Relaxed structures: Fm-3m Au(111) on I4/mcm CsN3(100)

14 cells of Au(111) on 2 of CsN3(100), with [1-43] along [011]; the film is strained by +3.5% and −2.3% in the plane and −0.9% along its normal. The learned potential PET-MAD placed the film on the substrate, for up to three pairs of terminations. DFT then relaxed up to 6 Å on each side of the interface, with the rest of the substrate held and the rest of the film rigid, and the same atoms of each slab alone.

The interface (Au70Cs24N72), relaxed in r2SCAN+rVV10:
166
Lattice="6.4965 7.9768 0 -6.4965 7.9768 0 0 0 43.2" pbc="T T F"
N -5.591 7.937 6.735
N 0.905 7.937 6.735
N -0.908 3.95 6.76
N -0.908 11.926 6.76
Cs -3.235 5.966 7.363
Cs 3.262 5.966 7.363
Cs -3.258 9.949 7.363
Cs 3.238 9.949 7.363
N 0.013 3.966 7.479
N -0.004 7.958 7.469
N 0.013 11.942 7.479
N -0.004 15.935 7.469
N 0.946 3.984 8.206
N -0.925 7.98 8.212
N 5.571 7.979 8.212
N 0.946 11.961 8.206
N -2.45 3.973 9.772
N -4.047 7.955 9.773
N 2.45 7.955 9.773
N -2.45 11.95 9.772
Cs 0 1.989 10.616
N 3.229 3.981 10.618
Cs -0.004 5.977 10.613
N -3.228 7.966 10.618
N 3.268 7.966 10.618
Cs 0 9.966 10.616
N 3.229 11.957 10.618
Cs -0.004 13.954 10.613
N 2.411 3.988 11.462
N -2.411 7.977 11.462
N 4.085 7.977 11.462
N 2.411 11.965 11.462
N -0.837 3.988 13.037
N -5.659 7.977 13.037
N 0.837 7.977 13.037
N -0.837 11.965 13.037
N 0 0 13.873
N 0 3.988 13.873
Cs -3.248 5.983 13.873
Cs 3.248 5.983 13.873
N 0 7.977 13.873
Cs -3.248 9.971 13.873
Cs 3.248 9.971 13.873
N 0 11.965 13.873
N 0.837 3.988 14.711
N -0.837 7.977 14.711
N 5.659 7.977 14.711
N 0.837 11.965 14.711
N -2.411 3.988 16.285
N -4.085 7.977 16.285
N 2.411 7.977 16.285
N -2.411 11.965 16.285
Cs 0 1.994 17.122
N -3.248 3.988 17.122
N 3.248 3.988 17.122
Cs 0 5.983 17.122
N -3.248 7.977 17.122
N 3.248 7.977 17.122
Cs 0 9.971 17.122
Cs 0 13.959 17.122
N 2.411 3.988 17.959
N -2.411 7.977 17.959
N 4.085 7.977 17.959
N 2.411 11.965 17.959
N -0.837 3.988 19.533
N -5.659 7.977 19.533
N 0.837 7.977 19.533
N -0.837 11.965 19.533
N -0.005 0.014 20.356
N 0.006 3.975 20.355
Cs -3.252 5.979 20.424
Cs 3.248 5.984 20.359
N 0.001 7.948 20.361
Cs -3.235 9.957 20.396
Cs 3.235 9.982 20.405
N -0.001 11.984 20.362
N 0.849 3.961 21.178
N -0.836 7.92 21.191
N 5.649 8.006 21.18
N 0.834 12.003 21.194
N 2.257 7.955 22.706
N -2.256 11.986 22.692
N -2.44 4.016 23.021
N -4.069 7.952 22.996
N 3.188 8.031 23.434
N -3.18 11.907 23.428
Cs 0 1.996 23.593
Cs 0.061 5.935 23.607
Cs -0.015 9.957 23.559
Cs -0.06 13.997 23.602
N -3.163 7.966 23.744
N 3.14 11.955 23.756
N 4.112 8.114 24.149
N 2.4 3.845 24.153
N -2.236 7.976 24.474
N 2.203 11.92 24.473
Au -2.395 8.231 26.884
Au -2.836 11.097 26.939
Au 2.329 11.682 26.891
Au -1.4 2.551 26.989
Au 0.896 4.266 26.997
Au -1.822 5.392 26.992
Au 3.215 5.972 26.957
Au -4.735 6.553 26.988
Au 0.489 7.132 27.008
Au 5.537 7.673 26.993
Au 2.776 8.817 26.951
Au -5.163 9.39 26.984
Au -0.045 9.971 27.034
Au -0.554 12.793 26.995
Au -2.557 3.83 29.323
Au 2.579 4.38 29.339
Au -2.999 6.671 29.302
Au -0.701 8.371 29.324
Au 4.427 8.962 29.34
Au -3.443 9.5 29.303
Au 1.659 10.086 29.318
Au 1.193 12.91 29.313
Au 0.261 2.679 29.361
Au -0.206 5.532 29.363
Au 4.883 6.107 29.352
Au 2.126 7.24 29.354
Au -5.78 7.8 29.366
Au -1.154 11.23 29.355
Au -0.38 1.105 31.661
Au 1.94 2.814 31.661
Au -0.844 3.954 31.661
Au -3.628 5.093 31.661
Au 1.476 5.663 31.661
Au -1.308 6.803 31.661
Au 3.796 7.372 31.661
Au -4.093 7.942 31.661
Au 1.012 8.512 31.661
Au -1.772 9.652 31.661
Au 3.332 10.221 31.661
Au 0.548 11.361 31.661
Au -2.236 12.5 31.661
Au 0.084 14.21 31.661
Au -1.467 2.415 34.008
Au 0.853 4.125 34.008
Au -1.931 5.264 34.008
Au 3.174 5.834 34.008
Au -4.715 6.404 34.008
Au 0.389 6.973 34.008
Au 5.494 7.543 34.008
Au -2.395 8.113 34.008
Au 2.71 8.683 34.008
Au -5.179 9.252 34.008
Au -0.075 9.822 34.008
Au -2.859 10.962 34.008
Au 2.245 11.532 34.008
Au -0.539 12.671 34.008
Au 0.231 2.591 36.409
Au -2.553 3.731 36.409
Au 2.551 4.3 36.409
Au -0.233 5.44 36.409
Au 4.871 6.01 36.409
Au -3.017 6.58 36.409
Au 2.087 7.149 36.409
Au -5.802 7.719 36.409
Au -0.697 8.289 36.409
Au 4.407 8.859 36.409
Au -3.481 9.428 36.409
Au 1.623 9.998 36.409
Au -1.161 11.138 36.409
Au 1.159 12.847 36.409

The strained slab of Fm-3m Au(111) alone (Au70), relaxed in r2SCAN+rVV10:
70
Lattice="6.4965 7.9768 0 -6.4965 7.9768 0 0 0 23.04" pbc="T T F"
Au -1.412 2.559 6.829
Au 0.907 4.27 6.829
Au -1.876 5.408 6.829
Au 3.226 5.98 6.83
Au -4.661 6.55 6.831
Au 0.442 7.119 6.829
Au 5.546 7.69 6.83
Au -2.34 8.258 6.829
Au 2.761 8.829 6.83
Au -5.124 9.399 6.83
Au -0.021 9.969 6.829
Au -2.803 11.107 6.829
Au 2.299 11.678 6.83
Au -0.486 12.819 6.83
Au 0.26 2.689 9.198
Au -2.525 3.829 9.197
Au 2.58 4.398 9.197
Au -0.204 5.537 9.198
Au 4.9 6.108 9.198
Au -2.988 6.677 9.198
Au 2.115 7.247 9.198
Au -5.773 7.817 9.198
Au -0.668 8.386 9.198
Au 4.435 8.957 9.198
Au -3.452 9.526 9.198
Au 1.651 10.096 9.198
Au -1.133 11.235 9.198
Au 1.188 12.945 9.198
Au -0.376 1.113 11.524
Au 1.944 2.822 11.524
Au -0.84 3.962 11.524
Au -3.624 5.101 11.524
Au 1.48 5.671 11.524
Au -1.304 6.81 11.524
Au 3.8 7.38 11.524
Au -4.088 7.95 11.524
Au 1.016 8.52 11.524
Au -1.768 9.659 11.524
Au 3.336 10.229 11.524
Au 0.552 11.369 11.524
Au -2.232 12.508 11.524
Au 0.088 14.217 11.524
Au -1.462 2.423 13.871
Au 0.858 4.132 13.871
Au -1.926 5.272 13.871
Au 3.178 5.842 13.871
Au -4.71 6.411 13.871
Au 0.394 6.981 13.871
Au 5.498 7.551 13.871
Au -2.39 8.121 13.871
Au 2.714 8.69 13.871
Au -5.174 9.26 13.871
Au -0.07 9.83 13.871
Au -2.854 10.97 13.871
Au 2.25 11.539 13.871
Au -0.534 12.679 13.871
Au 0.235 2.599 16.273
Au -2.549 3.739 16.273
Au 2.555 4.308 16.273
Au -0.229 5.448 16.273
Au 4.876 6.018 16.273
Au -3.013 6.587 16.273
Au 2.091 7.157 16.273
Au -5.797 7.727 16.273
Au -0.693 8.297 16.273
Au 4.412 8.866 16.273
Au -3.477 9.436 16.273
Au 1.627 10.006 16.273
Au -1.157 11.145 16.273
Au 1.163 12.855 16.273
